Relaxed point defects in LaSrInS3Se (Pnma)

Each is one defect in a periodic cell, named by the atoms that it adds and removes. Nearby atoms may have rearranged, and its site needn't be the most stable one. Unless it was free, the lattice is the bulk crystal's, which may come from another functional.

Se in place of one Sr atom (In12La12S36Se13Sr11, charge +1, atomic moments summing to 0.7 μB), loosely relaxed in r2SCAN+rVV10:
84
Lattice="11.6512 0 0 0 12.1248 0 0 0 14.7246" pbc="T T T"
Se 1.631 7.042 0.235
Se 1.655 2.948 0.333
Se 1.651 11.081 0.264
S 4.967 3.025 1.407
S 4.939 7.056 1.41
S 4.978 11.086 1.37
Sr 7.116 1.009 1.466
Sr 7.079 5.048 1.485
Sr 7.096 9.09 1.476
In 10.931 3.172 1.597
In 10.926 10.972 1.575
In 11.017 7.07 1.721
La 3.14 9.072 2.342
La 3.257 0.976 2.438
La 3.14 5.014 2.405
S 8.738 3.036 2.899
S 8.716 7.066 2.873
S 8.749 11.158 2.918
S 0.283 0.955 3.088
S 0.155 5.048 3.081
S 0.126 9.109 3.105
S 5.942 0.998 4.29
S 5.929 5.011 4.312
S 6.037 9.062 4.31
S 2.835 2.952 4.524
S 2.878 7.056 4.5
S 2.994 11.029 4.454
La 8.987 9.085 4.933
La 8.897 5.104 5.041
La 8.758 1.111 5.093
Se 0.715 0.817 5.271
In 5.097 3.003 5.728
In 5.168 7.054 5.666
In 5.24 11.071 5.707
Sr 1.246 4.977 5.909
Sr 1.34 9.132 5.895
S 10.846 11.392 5.942
S 10.627 3.081 5.991
S 10.791 7.122 5.952
Se 7.445 3.077 7.135
Se 7.476 7.068 7.138
Se 7.701 11.021 7.07
Se 4.334 0.936 7.585
Se 4.146 5.071 7.613
Se 4.221 9.102 7.587
S 0.984 1.021 8.583
S 0.877 5.066 8.798
Sr 10.386 7.08 8.836
S 0.888 9.117 8.754
Sr 10.451 3.011 8.883
Sr 10.462 11.174 8.901
In 6.471 5.077 9.047
In 6.516 9.084 9.048
In 6.474 1.063 9.125
La 2.737 11.152 9.639
La 2.715 3.017 9.652
La 2.696 7.081 9.715
S 8.759 1.027 10.239
S 8.759 5.043 10.235
S 8.787 9.114 10.239
S 5.674 7.084 10.429
S 5.719 11.103 10.423
S 5.658 3.08 10.451
S 11.466 3.018 11.734
S 11.457 7.103 11.677
S 11.453 11.155 11.727
S 2.916 1.013 11.819
S 2.907 5.041 11.841
S 2.913 9.115 11.823
La 8.478 7.08 12.333
La 8.495 3.053 12.366
La 8.493 11.111 12.358
In 0.635 5.09 13.01
In 0.653 9.11 13.034
In 0.677 1.019 13.093
Sr 4.537 3.03 13.249
Sr 4.533 7.077 13.245
Sr 4.553 11.123 13.218
S 6.717 1.021 13.313
S 6.691 5.06 13.324
S 6.692 9.094 13.315
Se 9.981 5.061 14.492
Se 9.971 9.06 14.503
Se 10.039 0.994 14.649

Se in place of one Sr atom (In12La12S36Se13Sr11, charge -1, atomic moments summing to 0.7 μB), loosely relaxed in r2SCAN+rVV10:
84
Lattice="11.6512 0 0 0 12.1248 0 0 0 14.7246" pbc="T T T"
Se 1.641 3.036 0.184
Se 1.654 7.095 0.198
Se 1.643 11.137 0.202
S 4.928 3.035 1.397
S 4.934 7.096 1.39
S 4.915 11.142 1.405
Sr 7.069 1.022 1.489
Sr 7.077 5.065 1.467
Sr 7.079 9.115 1.476
In 11.004 3.008 1.688
In 11.026 7.106 1.679
In 11.011 11.156 1.696
La 3.074 1.041 2.443
La 3.136 5.06 2.369
La 3.132 9.113 2.375
S 8.713 3.061 2.845
S 8.742 7.084 2.829
S 8.721 11.118 2.855
S 0.177 5.062 3.004
S 0.183 9.124 3.044
S 0.128 1.023 3.083
S 6.062 1.025 4.326
S 6 5.095 4.286
S 5.988 9.09 4.293
S 2.914 3.053 4.458
S 2.871 7.096 4.497
S 2.937 11.152 4.495
La 9.095 1.038 4.976
La 8.957 5.067 5.009
La 8.949 9.089 4.999
In 5.167 3.058 5.605
In 5.216 11.127 5.647
In 5.154 7.085 5.67
S 10.722 3.099 5.944
Sr 1.257 4.97 5.861
S 10.787 7.086 5.937
Sr 1.271 9.201 5.917
S 10.688 11.07 5.956
Se 1.676 0.256 6.754
Se 7.437 3.081 7.127
Se 7.474 7.089 7.131
Se 7.479 11.093 7.142
Se 4.231 1.05 7.624
Se 4.136 5.086 7.589
Se 4.16 9.085 7.573
S 0.836 1.027 8.744
Sr 10.317 3.076 8.783
S 0.863 5.043 8.76
Sr 10.366 7.058 8.825
S 0.841 9.055 8.794
Sr 10.339 11.066 8.826
In 6.462 5.055 9.016
In 6.472 9.101 9.029
In 6.514 1.02 9.079
La 2.718 11.098 9.582
La 2.735 3.079 9.685
La 2.678 7.075 9.687
S 8.782 1.012 10.243
S 8.732 5.059 10.25
S 8.743 9.077 10.259
S 5.664 3.057 10.437
S 5.654 7.076 10.398
S 5.661 11.107 10.418
S 11.498 2.993 11.596
S 11.476 7.057 11.663
S 11.462 11.116 11.653
S 2.914 1.01 11.77
S 2.921 5.052 11.825
S 2.917 9.102 11.801
La 8.511 3.036 12.375
La 8.515 7.072 12.387
La 8.51 11.113 12.384
In 0.65 1 13.027
In 0.627 5.021 13.011
In 0.641 9.092 13.015
Sr 4.532 3.021 13.242
Sr 4.543 7.083 13.222
Sr 4.521 11.125 13.226
S 6.686 1.01 13.31
S 6.682 5.055 13.313
S 6.684 9.1 13.319
Se 9.964 1.023 14.448
Se 9.976 5.032 14.446
Se 9.981 9.099 14.473

Se in place of one La atom (In12La11S36Se13Sr12, charge +1), loosely relaxed in r2SCAN+rVV10:
84
Lattice="11.6512 0 0 0 12.1248 0 0 0 14.7246" pbc="T T T"
Se 1.61 11.002 0.087
Se 1.621 6.971 0.159
Se 1.724 2.948 0.477
S 4.838 3.098 1.427
S 4.96 7.127 1.413
S 4.983 11.039 1.375
Sr 7.064 5.052 1.512
Sr 7.129 9.128 1.453
In 10.991 11.023 1.538
Sr 6.872 1.004 1.599
In 10.85 3.09 1.64
In 11.009 7.087 1.7
La 3.143 5.195 2.309
Se 2.558 1.67 2.373
La 3.197 9.271 2.387
S 8.69 2.979 2.918
S 8.729 7.067 2.883
S 8.818 11.214 2.876
S 0.37 1.059 2.964
S 0.14 5.037 3.043
S 0.178 9.113 3.027
S 2.875 2.959 4.268
S 6.002 5.013 4.33
S 6.052 9.089 4.32
S 6.072 1.03 4.443
S 2.929 7.083 4.486
S 2.938 11.127 4.549
La 8.981 5.049 5.015
La 8.986 9.11 4.977
La 8.903 1.003 5.135
In 5.21 7.072 5.656
In 5.171 11.091 5.68
In 5.337 3.019 5.78
Sr 1.322 0.976 5.903
S 10.814 3 5.947
Sr 1.253 5.059 5.854
S 10.785 7.082 5.935
Sr 1.294 9.101 5.866
S 10.796 11.141 5.925
Se 7.597 3.06 7.235
Se 7.486 7.012 7.152
Se 7.48 11.079 7.173
Se 4.142 4.909 7.468
Se 4.187 1.039 7.6
Se 4.184 9.04 7.611
S 0.881 9.093 8.74
S 0.891 0.993 8.781
S 0.882 5.058 8.763
Sr 10.36 7.069 8.813
Sr 10.363 11.102 8.811
Sr 10.421 3.024 8.873
In 6.505 5.027 9.043
In 6.484 0.995 9.089
In 6.465 9.068 9.06
La 2.696 3.021 9.714
La 2.686 7.08 9.698
La 2.719 11.093 9.69
S 8.731 9.078 10.231
S 8.767 1.01 10.271
S 8.781 5.034 10.283
S 5.661 3.035 10.424
S 5.632 7.012 10.388
S 5.662 11.111 10.435
S 11.439 7.175 11.61
S 11.401 11.042 11.598
S 11.548 3.031 11.771
S 2.934 9.081 11.799
S 2.904 0.99 11.855
S 2.909 5.04 11.86
La 8.508 3.025 12.4
La 8.475 7.069 12.352
La 8.475 11.099 12.361
In 0.607 0.84 12.946
In 0.586 5.222 12.908
In 0.665 9.127 13.043
Sr 4.562 3.004 13.252
S 6.696 5.041 13.346
Sr 4.545 7.076 13.252
S 6.687 9.071 13.271
Sr 4.55 11.113 13.281
S 6.727 1.017 13.382
Se 10.067 0.988 14.524
Se 10.011 4.996 14.484
Se 9.951 9.022 14.493

Se in place of one La atom (In12La11S36Se13Sr12, charge -1), loosely relaxed in r2SCAN+rVV10:
84
Lattice="11.6512 0 0 0 12.1248 0 0 0 14.7246" pbc="T T T"
Se 1.56 3.068 0.091
Se 1.638 6.992 0.245
S 4.978 3.13 1.372
S 4.902 7.084 1.432
Sr 7.085 5.07 1.454
Sr 7.057 9.056 1.548
S 4.802 11.099 1.497
Sr 6.934 1.078 1.574
In 10.981 7.022 1.644
In 10.943 11.093 1.607
In 11.04 2.978 1.688
La 2.922 8.981 2.247
La 3.14 4.883 2.352
Se 3.002 12.032 2.578
S 8.751 3.025 2.864
S 8.739 7.071 2.896
S 8.682 11.117 2.855
S 0.136 0.92 3.037
S 0.137 5.014 3.07
S 0.097 9.087 3.063
S 6.099 5.1 4.343
S 6.19 1.013 4.438
S 6.135 9.118 4.386
S 2.943 7.067 4.458
S 3 3.101 4.591
S 3.12 11.017 4.576
La 9.093 0.999 4.962
La 9.017 5.036 4.987
La 9.04 9.102 5.003
In 5.246 3.064 5.648
In 5.217 7.097 5.668
Sr 1.381 1.049 5.778
In 5.444 11.149 5.794
Sr 1.327 5.061 5.894
Sr 1.288 9.034 5.883
S 10.896 11.104 5.934
S 10.839 3.025 5.952
S 10.802 7.056 5.984
Se 7.512 3.106 7.184
Se 7.51 7.142 7.2
Se 7.668 11.129 7.233
Se 4.184 9.206 7.523
Se 4.241 1.005 7.612
Se 4.195 5.149 7.635
S 0.919 1.038 8.682
Sr 10.381 3.046 8.836
S 0.881 5.068 8.768
S 0.889 9.094 8.757
Sr 10.405 11.144 8.83
Sr 10.385 7.087 8.884
In 6.496 1.071 9.101
In 6.505 5.091 9.065
In 6.518 9.111 9.065
La 2.725 3.058 9.67
La 2.717 7.079 9.7
La 2.717 11.14 9.666
S 8.75 1.034 10.279
S 8.762 5.072 10.287
S 8.774 9.116 10.304
S 5.669 7.122 10.437
S 5.678 11.132 10.425
S 5.661 3.076 10.458
S 11.395 3.025 11.629
S 11.384 11.16 11.6
S 11.463 7.058 11.722
S 2.878 1.037 11.787
S 2.901 5.062 11.803
S 2.91 9.107 11.77
La 8.461 3.052 12.403
La 8.452 7.103 12.412
La 8.463 11.134 12.406
In 0.565 9.142 12.942
In 0.587 1.023 13.003
In 0.612 4.974 13.06
Sr 4.451 11.157 13.233
Sr 4.498 3.041 13.285
S 6.638 5.094 13.285
Sr 4.487 7.091 13.263
S 6.635 1.002 13.374
S 6.596 9.158 13.396
Se 9.939 1.003 14.486
Se 9.897 5.075 14.49
Se 9.891 9.058 14.513
Se 1.512 10.924 14.71

Se in place of one La atom (In12La11S36Se13Sr12, charge -3), loosely relaxed in r2SCAN+rVV10:
84
Lattice="11.6512 0 0 0 12.1248 0 0 0 14.7246" pbc="T T T"
Se 1.457 3.266 0.069
Se 1.523 11.068 0.132
Se 1.655 7.131 0.277
Se 3.908 1.314 1.254
S 4.92 3.318 1.329
S 5.004 10.694 1.346
Sr 7.132 8.949 1.449
Sr 7.131 5.089 1.456
S 4.907 6.98 1.483
Sr 6.813 0.92 1.585
In 10.957 2.98 1.693
In 11.001 7.061 1.673
In 10.966 11.096 1.702
La 2.997 5.007 2.39
La 3.12 9.138 2.389
S 8.647 3.025 2.844
S 8.753 7.035 2.936
S 8.655 11.048 2.86
S 11.582 0.986 3.105
S 0.077 5.023 3.096
S 0.107 9.081 3.095
S 6.162 0.998 4.446
S 6.091 5.057 4.366
S 6.083 9.017 4.37
S 2.922 7.051 4.521
S 2.982 3.14 4.567
S 2.979 11.001 4.578
La 9.064 0.987 4.927
La 8.994 5.017 5.023
La 8.992 9.084 5.016
In 5.22 11.08 5.633
Sr 1.399 1.001 5.666
In 5.215 3.026 5.658
In 5.207 7.041 5.714
Sr 1.296 5.048 5.929
Sr 1.302 9.072 5.914
S 10.822 3.014 5.953
S 10.79 7.057 6.007
S 10.817 11.094 5.963
Se 7.505 3.058 7.188
Se 7.524 7.056 7.195
Se 7.49 11.064 7.186
Se 4.196 1.012 7.64
Se 4.17 5.097 7.667
Se 4.174 9.048 7.68
S 0.904 1.016 8.637
Sr 10.377 3.017 8.828
S 0.862 5.067 8.795
S 0.868 9.097 8.789
Sr 10.387 11.135 8.84
Sr 10.38 7.081 8.893
In 6.481 1.008 9.057
In 6.493 5.055 9.08
In 6.481 9.105 9.094
La 2.699 3.03 9.675
La 2.707 11.129 9.683
La 2.709 7.086 9.75
S 8.744 1.014 10.254
S 8.772 5.045 10.273
S 8.768 9.116 10.271
S 5.665 3.032 10.445
S 5.702 7.074 10.478
S 5.659 11.13 10.462
S 11.404 3.015 11.62
S 11.425 11.154 11.644
S 11.488 7.109 11.734
S 2.855 1.018 11.782
S 2.92 5.051 11.808
S 2.932 9.128 11.837
La 8.486 3.037 12.406
La 8.441 7.079 12.385
La 8.487 11.128 12.411
In 0.576 5.03 13.013
In 0.601 1.031 13.073
In 0.636 9.182 13.081
S 6.704 1.027 13.344
Sr 4.478 2.975 13.253
S 6.629 5.05 13.289
Sr 4.493 7.079 13.318
S 6.653 9.094 13.276
Sr 4.492 11.209 13.335
Se 9.925 1.052 14.479
Se 9.855 5.179 14.503
Se 9.908 9.1 14.497

Se in place of one La atom (In12La11S36Se13Sr12, charge -2, atomic moments summing to 0.6 μB), loosely relaxed in r2SCAN+rVV10:
84
Lattice="11.6512 0 0 0 12.1248 0 0 0 14.7246" pbc="T T T"
Se 1.516 3.211 0.101
Se 1.575 11.1 0.153
Se 1.648 7.12 0.266
Se 3.658 1.204 1.143
S 4.91 3.091 1.431
S 5.001 10.89 1.411
Sr 7.1 5.077 1.476
S 4.896 7.012 1.452
Sr 7.109 8.992 1.475
Sr 6.96 0.936 1.563
In 10.953 3 1.698
In 11 7.068 1.674
In 10.979 11.115 1.709
La 3.02 5.01 2.417
La 3.096 9.154 2.401
S 8.648 3.046 2.863
S 8.747 7.044 2.911
S 8.671 11.047 2.876
S 11.567 1.004 3.115
S 0.104 5.033 3.082
S 0.127 9.091 3.083
S 6.055 5.057 4.336
S 6.155 0.995 4.407
S 6.062 9.03 4.35
S 2.908 7.065 4.504
S 2.967 3.134 4.558
S 2.97 11.006 4.571
La 9.054 0.994 4.954
La 8.978 5.029 5.029
La 8.98 9.085 5.027
In 5.21 3.011 5.643
In 5.217 11.094 5.63
Sr 1.383 1.004 5.675
In 5.191 7.048 5.704
Sr 1.291 5.054 5.926
Sr 1.295 9.078 5.919
S 10.809 3.03 5.956
S 10.783 7.062 5.996
S 10.809 11.093 5.964
Se 7.497 3.065 7.179
Se 7.512 7.052 7.177
Se 7.49 11.068 7.179
Se 4.203 1.013 7.629
Se 4.173 5.097 7.652
Se 4.175 9.05 7.666
S 0.91 1.015 8.648
Sr 10.387 3.022 8.837
S 0.871 5.068 8.798
S 0.873 9.094 8.797
Sr 10.393 11.13 8.844
Sr 10.382 7.078 8.887
In 6.483 1.008 9.055
In 6.494 5.055 9.071
In 6.484 9.104 9.082
La 2.713 3.03 9.665
La 2.716 7.084 9.735
La 2.716 11.128 9.672
S 8.747 1.012 10.259
S 8.769 5.048 10.281
S 8.765 9.107 10.274
S 5.67 3.032 10.446
S 5.707 7.076 10.472
S 5.667 11.126 10.462
S 11.416 3.023 11.645
S 11.471 7.104 11.728
S 11.433 11.142 11.66
S 2.868 1.018 11.777
S 2.916 5.047 11.815
S 2.924 9.124 11.836
La 8.489 3.036 12.403
La 8.462 7.076 12.39
La 8.487 11.118 12.401
In 0.605 1.025 13.05
In 0.6 5.041 13.019
In 0.644 9.159 13.074
Sr 4.492 2.985 13.252
S 6.636 5.045 13.325
Sr 4.5 7.078 13.284
S 6.658 9.092 13.316
Sr 4.5 11.189 13.303
S 6.689 1.021 13.356
Se 9.93 1.046 14.49
Se 9.894 5.126 14.513
Se 9.938 9.121 14.511

Se in place of one In atom (In11La12S36Se13Sr12, charge +1), loosely relaxed in r2SCAN+rVV10:
84
Lattice="11.6512 0 0 0 12.1248 0 0 0 14.7246" pbc="T T T"
Se 1.657 3.052 0.223
Se 1.656 11.092 0.223
Se 1.667 7.069 0.251
S 4.923 3.03 1.413
S 4.943 7.072 1.408
S 4.925 11.11 1.409
Sr 7.036 1.009 1.522
Sr 7.077 5.046 1.484
Sr 7.077 9.094 1.486
In 11.028 3.074 1.686
In 11.006 7.068 1.697
In 11.03 11.066 1.686
La 3.099 1.005 2.33
La 3.147 5.056 2.386
La 3.144 9.085 2.384
S 8.739 3.023 2.839
S 8.74 11.119 2.835
S 8.727 7.07 2.86
S 0.138 1.008 3.007
S 0.18 5.063 3.063
S 0.179 9.072 3.063
S 6.006 1.008 4.335
S 5.995 5.049 4.317
S 5.994 9.09 4.315
S 2.897 3.023 4.482
S 2.899 7.071 4.507
S 2.896 11.119 4.482
La 8.956 1.005 4.992
La 8.956 5.05 5.006
La 8.955 9.09 5.005
In 5.174 3.036 5.684
In 5.181 7.07 5.691
In 5.174 11.106 5.682
Sr 1.255 1.008 5.85
S 10.765 3.026 5.929
Sr 1.267 5.044 5.902
Sr 1.267 9.095 5.901
S 10.767 11.111 5.93
S 10.769 7.07 5.965
Se 7.485 3.048 7.147
Se 7.486 7.074 7.147
Se 7.485 11.098 7.146
Se 4.178 1.005 7.589
Se 4.162 5.054 7.599
Se 4.161 9.087 7.599
S 0.887 1.006 8.731
Sr 10.368 3.004 8.801
S 0.855 5.023 8.807
S 0.859 9.12 8.81
Sr 10.369 11.137 8.8
Sr 10.384 7.071 8.856
In 6.474 1.008 9.041
In 6.487 5.041 9.055
In 6.492 9.099 9.05
La 2.716 3.022 9.675
La 2.683 7.069 9.716
La 2.725 11.12 9.672
S 8.745 1.008 10.238
S 8.792 5.031 10.269
S 8.794 9.111 10.269
S 5.669 3.026 10.436
S 5.682 7.072 10.416
S 5.677 11.115 10.435
S 11.563 2.852 11.687
S 11.517 7.071 11.698
S 11.559 11.293 11.691
S 2.891 1.008 11.802
S 2.917 5.039 11.836
S 2.913 9.102 11.834
La 8.467 3.018 12.363
La 8.521 7.073 12.378
La 8.47 11.124 12.364
Se 0.586 1.005 12.981
In 0.709 5.066 13.12
In 0.705 9.072 13.115
Sr 4.533 3.025 13.249
Sr 4.562 7.072 13.24
Sr 4.533 11.115 13.246
S 6.697 5.051 13.325
S 6.699 9.091 13.328
S 6.685 1.007 13.356
Se 9.981 1.009 14.292
Se 10.015 5.021 14.454
Se 10.016 9.123 14.454

Sr in place of one S atom (In12La12S35Se12Sr13, charge +2), loosely relaxed in r2SCAN+rVV10:
84
Lattice="11.6512 0 0 0 12.1248 0 0 0 14.7246" pbc="T T T"
Se 1.668 3.029 0.179
Se 1.629 7.038 0.24
Se 1.642 11.06 0.195
Sr 7.26 0.904 1.155
S 5.027 2.854 1.43
S 4.945 7.022 1.411
Sr 7.102 5.043 1.461
Sr 7.064 9.054 1.524
S 4.998 11.207 1.475
In 10.962 3.005 1.623
In 10.958 11.04 1.646
In 11.023 7.065 1.719
La 2.9 0.954 2.123
La 3.093 4.995 2.319
La 3.137 9.063 2.308
S 8.569 2.885 2.913
S 8.749 7.042 2.858
S 8.658 11.103 2.899
S 0.098 0.962 3.026
S 0.084 4.973 3.041
S 0.164 9.099 3.073
Sr 5.808 2.301 4.256
S 2.943 2.924 4.273
S 6.127 5.077 4.329
S 2.896 7.032 4.366
S 6.022 8.979 4.367
S 3.03 11.113 4.387
La 9.411 0.923 4.93
La 9.028 4.991 4.979
La 9.061 9.043 4.972
In 5.155 6.955 5.665
Sr 1.457 0.986 5.868
S 10.966 3.034 5.881
Sr 1.352 5.033 5.88
S 10.812 7.042 5.94
Sr 1.38 9.019 5.902
In 5.05 10.687 5.944
S 10.955 11.011 5.959
Se 7.77 2.489 6.872
In 4.98 3.344 7
Se 7.545 10.948 7.047
Se 7.455 6.846 7.253
Se 4.179 0.61 7.463
Se 4.133 8.958 7.683
Se 3.815 5.609 7.752
S 0.887 1.046 8.739
Sr 10.307 3.025 8.735
S 0.723 5.076 8.801
Sr 10.316 7.098 8.808
S 0.824 9.148 8.777
Sr 10.378 11.161 8.811
In 6.599 0.907 8.917
In 6.504 9.136 9.051
In 6.453 5.357 9.293
La 2.675 11.132 9.725
La 2.468 3.127 9.811
S 5.491 3.119 9.921
La 2.469 7.148 9.897
S 8.766 9.113 10.249
S 8.778 1.049 10.253
S 8.759 5.049 10.296
S 5.692 11.149 10.394
S 5.644 7.264 10.587
S 11.528 3.058 11.63
S 11.455 7.098 11.691
S 11.468 11.155 11.651
S 2.959 1.036 11.828
S 2.91 5.081 11.916
S 2.9 9.167 11.926
La 8.508 11.121 12.306
La 8.623 3.062 12.386
La 8.475 7.107 12.388
In 0.675 1.023 12.97
In 0.599 9.135 13.034
S 6.698 1.084 13.118
In 0.621 5.083 13.069
Sr 4.573 3.053 13.212
S 6.687 5.029 13.277
Sr 4.535 7.111 13.298
Sr 4.578 11.153 13.256
S 6.702 9.152 13.376
Se 10.036 1.027 14.484
Se 9.969 5.017 14.513
Se 9.977 9.11 14.507

Sr in place of one S atom (In12La12S35Se12Sr13, charge +4), relaxed in r2SCAN+rVV10:
84
Lattice="11.6512 0 0 0 12.1248 0 0 0 14.7246" pbc="T T T"
Se 1.671 3.125 0.199
Se 1.674 11.02 0.199
Se 1.651 7.072 0.288
Sr 7.359 1.012 1.049
S 4.959 7.074 1.45
S 5.029 2.804 1.545
Sr 7.095 5.042 1.475
Sr 7.098 9.107 1.474
S 5.031 11.342 1.544
In 10.933 3.07 1.638
In 10.935 11.08 1.637
In 11.026 7.073 1.737
La 2.76 1.011 1.974
La 3.179 5.033 2.364
La 3.18 9.115 2.365
S 8.592 2.938 2.908
S 8.721 7.075 2.878
S 8.592 11.212 2.907
S 0.088 1.011 3.062
S 0.141 4.998 3.078
S 0.143 9.148 3.077
Sr 5.619 1.002 4.051
S 5.962 5.037 4.291
S 5.951 9.107 4.286
S 3.106 2.907 4.465
S 2.9 7.073 4.459
S 3.105 11.245 4.465
La 9.337 1.014 4.941
La 8.994 5.037 4.98
La 8.991 9.11 4.98
In 5.223 7.072 5.558
Sr 1.377 1.012 5.918
Sr 1.301 5.068 5.895
S 10.767 7.074 5.929
Sr 1.298 9.079 5.892
S 10.877 3.071 5.966
S 10.873 11.076 5.968
In 4.996 3.498 6.114
In 4.991 10.644 6.114
Se 7.448 11.316 6.733
Se 7.456 2.855 6.756
Se 7.379 7.088 7.199
Se 4.255 1.014 7.445
Se 4.082 5.218 7.738
Se 4.075 8.929 7.738
S 0.903 1.011 8.779
Sr 10.397 3.036 8.816
S 0.849 5.056 8.786
Sr 10.363 7.074 8.8
S 0.845 9.094 8.783
Sr 10.395 11.111 8.818
In 6.503 1.011 8.979
In 6.434 5.168 9.198
In 6.432 8.97 9.202
La 2.635 3.044 9.769
La 2.632 11.099 9.772
La 2.507 7.078 9.905
S 8.756 1.011 10.141
S 8.745 5.067 10.209
S 8.745 9.08 10.213
S 5.645 3.039 10.313
S 5.645 11.106 10.308
S 5.563 7.071 10.556
S 11.484 3.065 11.637
S 11.488 11.086 11.638
S 11.458 7.074 11.678
S 2.966 1.01 11.868
S 2.909 5.026 11.907
S 2.909 9.12 11.913
La 8.52 3.051 12.285
La 8.524 11.097 12.286
La 8.492 7.073 12.399
In 0.647 1.013 12.878
S 6.702 1.01 13.072
In 0.622 5.077 13.065
In 0.621 9.07 13.065
Sr 4.585 3.033 13.276
S 6.699 5.029 13.325
Sr 4.522 7.072 13.319
S 6.701 9.117 13.323
Sr 4.587 11.113 13.275
Se 10.114 1.015 14.469
Se 9.978 5.028 14.516
Se 9.979 9.125 14.515

Sr in place of one S atom (In12La12S35Se12Sr13, charge -2), loosely relaxed in r2SCAN+rVV10:
84
Lattice="11.6512 0 0 0 12.1248 0 0 0 14.7246" pbc="T T T"
Se 1.728 3.098 0.212
Se 1.741 7.067 0.182
Se 1.73 11.041 0.215
S 5.016 3.041 1.31
S 5.018 11.095 1.318
Sr 7.14 1.005 1.446
S 5.018 7.069 1.382
Sr 7.12 5.046 1.506
Sr 7.118 9.089 1.511
In 10.956 3.148 1.659
In 10.994 7.069 1.68
In 10.951 11 1.664
La 3.267 1.006 2.299
La 3.243 5.048 2.389
La 3.24 9.089 2.388
S 0.229 1.008 2.661
S 8.732 3.016 2.89
S 8.714 7.07 2.904
S 8.726 11.12 2.897
S 0.222 5.093 3.02
S 0.226 9.05 3.016
S 6.041 1.014 4.263
S 2.787 3.019 4.251
S 5.944 4.946 4.334
S 5.943 9.188 4.34
S 2.795 11.116 4.259
S 2.908 7.068 4.457
La 8.958 5.059 4.999
La 8.954 9.075 5.006
La 8.755 1.009 5.078
Sr 1.069 1.004 5.346
In 5.294 7.066 5.512
S 10.777 3.003 5.837
S 10.777 11.131 5.835
Sr 1.331 5.004 5.873
Sr 1.332 9.132 5.875
In 4.964 2.831 5.955
S 10.861 7.067 5.961
In 4.969 11.316 5.954
Se 7.671 3.295 7.132
Se 7.595 7.075 7.116
Se 7.675 10.853 7.134
Se 4.152 5.397 7.635
Se 4.141 8.773 7.635
Se 1.868 1.002 8.092
In 6.112 1.001 8.535
Sr 10.24 3.257 8.638
Sr 10.248 10.891 8.64
S 0.954 4.921 8.788
Sr 10.512 7.071 8.839
S 0.947 9.213 8.791
In 6.575 5.136 8.978
In 6.567 9.015 8.973
La 3.34 3.217 9.382
La 3.312 10.924 9.421
La 2.662 7.073 9.756
S 9.021 1.01 10.115
S 8.846 5.147 10.274
S 8.845 9.002 10.272
Sr 0.288 1.024 10.418
S 5.76 7.077 10.437
S 5.913 3.156 10.483
S 5.901 10.99 10.489
S 2.837 1.009 11.738
S 11.545 7.072 11.679
S 3.002 5.025 11.786
S 2.998 9.118 11.801
S 11.356 3.157 11.916
S 11.371 10.996 11.903
La 8.455 3.025 12.26
La 8.461 11.119 12.265
La 8.546 7.075 12.409
In 0.771 5.13 13.081
In 0.765 9.014 13.085
S 6.681 1.011 13.248
Sr 4.566 3.032 13.175
Sr 4.616 7.071 13.222
Sr 4.568 11.118 13.186
S 6.75 5.062 13.35
S 6.751 9.085 13.356
In 0.757 1.004 13.53
Se 9.891 1.004 14.42
Se 10.039 5.105 14.548
Se 10.042 9.05 14.544

Sr in place of one S atom (In12La12S35Se12Sr13, charge +3, atomic moments summing to 0.6 μB), loosely relaxed in r2SCAN+rVV10:
84
Lattice="11.6512 0 0 0 12.1248 0 0 0 14.7246" pbc="T T T"
Se 1.661 3.024 0.183
Se 1.629 7.037 0.246
Se 1.633 11.06 0.196
Sr 7.247 0.9 1.148
S 5.014 2.853 1.438
Sr 7.099 5.047 1.445
S 4.937 7.029 1.415
Sr 7.056 9.057 1.517
S 4.98 11.207 1.482
In 10.955 2.995 1.631
In 10.95 11.036 1.647
In 11.027 7.054 1.719
La 2.883 0.957 2.121
La 3.089 5.003 2.318
La 3.12 9.061 2.293
S 8.749 7.048 2.843
S 8.559 2.882 2.908
S 8.652 11.106 2.896
S 0.078 0.954 3.036
S 0.075 4.963 3.048
S 0.151 9.098 3.075
Sr 5.762 2.316 4.257
S 2.935 2.932 4.296
S 6.127 5.072 4.292
S 2.888 7.047 4.355
S 6.043 8.983 4.371
S 3.033 11.125 4.4
La 9.363 0.924 4.93
La 9.022 5.004 4.961
La 9.071 9.04 4.957
In 5.169 6.947 5.591
Sr 1.426 0.989 5.866
S 10.911 3.018 5.914
Sr 1.336 5.022 5.856
S 10.808 7.035 5.941
Sr 1.37 9.025 5.894
In 5.048 10.706 5.91
S 10.932 11.021 5.96
Se 7.667 2.699 6.845
Se 7.516 11.09 6.984
In 5.045 3.288 7.2
Se 7.441 6.934 7.272
Se 4.194 0.715 7.475
Se 3.912 5.575 7.615
Se 4.111 9.036 7.696
S 0.877 1.028 8.742
Sr 10.325 3.036 8.762
S 0.775 5.06 8.781
Sr 10.343 7.089 8.81
S 0.841 9.115 8.779
Sr 10.392 11.128 8.821
In 6.618 0.831 8.966
In 6.496 9.085 9.04
In 6.546 5.393 9.337
La 2.65 11.114 9.753
La 2.437 3.087 9.856
S 5.506 3.138 9.873
La 2.517 7.114 9.87
S 8.788 1.044 10.231
S 8.752 9.098 10.238
S 8.813 5.055 10.324
S 5.679 11.101 10.392
S 5.58 7.245 10.573
S 11.535 3.044 11.638
S 11.484 11.147 11.649
S 11.476 7.085 11.685
S 2.969 1.024 11.844
S 2.918 5.068 11.915
S 2.902 9.138 11.917
La 8.519 11.106 12.311
La 8.635 3.054 12.413
La 8.519 7.107 12.422
In 0.681 1.01 12.995
In 0.605 9.12 13.032
S 6.701 1.075 13.095
In 0.63 5.08 13.073
Sr 4.575 3.048 13.236
S 6.698 5.023 13.253
Sr 4.54 7.098 13.305
Sr 4.582 11.131 13.261
S 6.713 9.138 13.364
Se 10.027 1.019 14.48
Se 9.973 5.015 14.516
Se 9.98 9.111 14.496
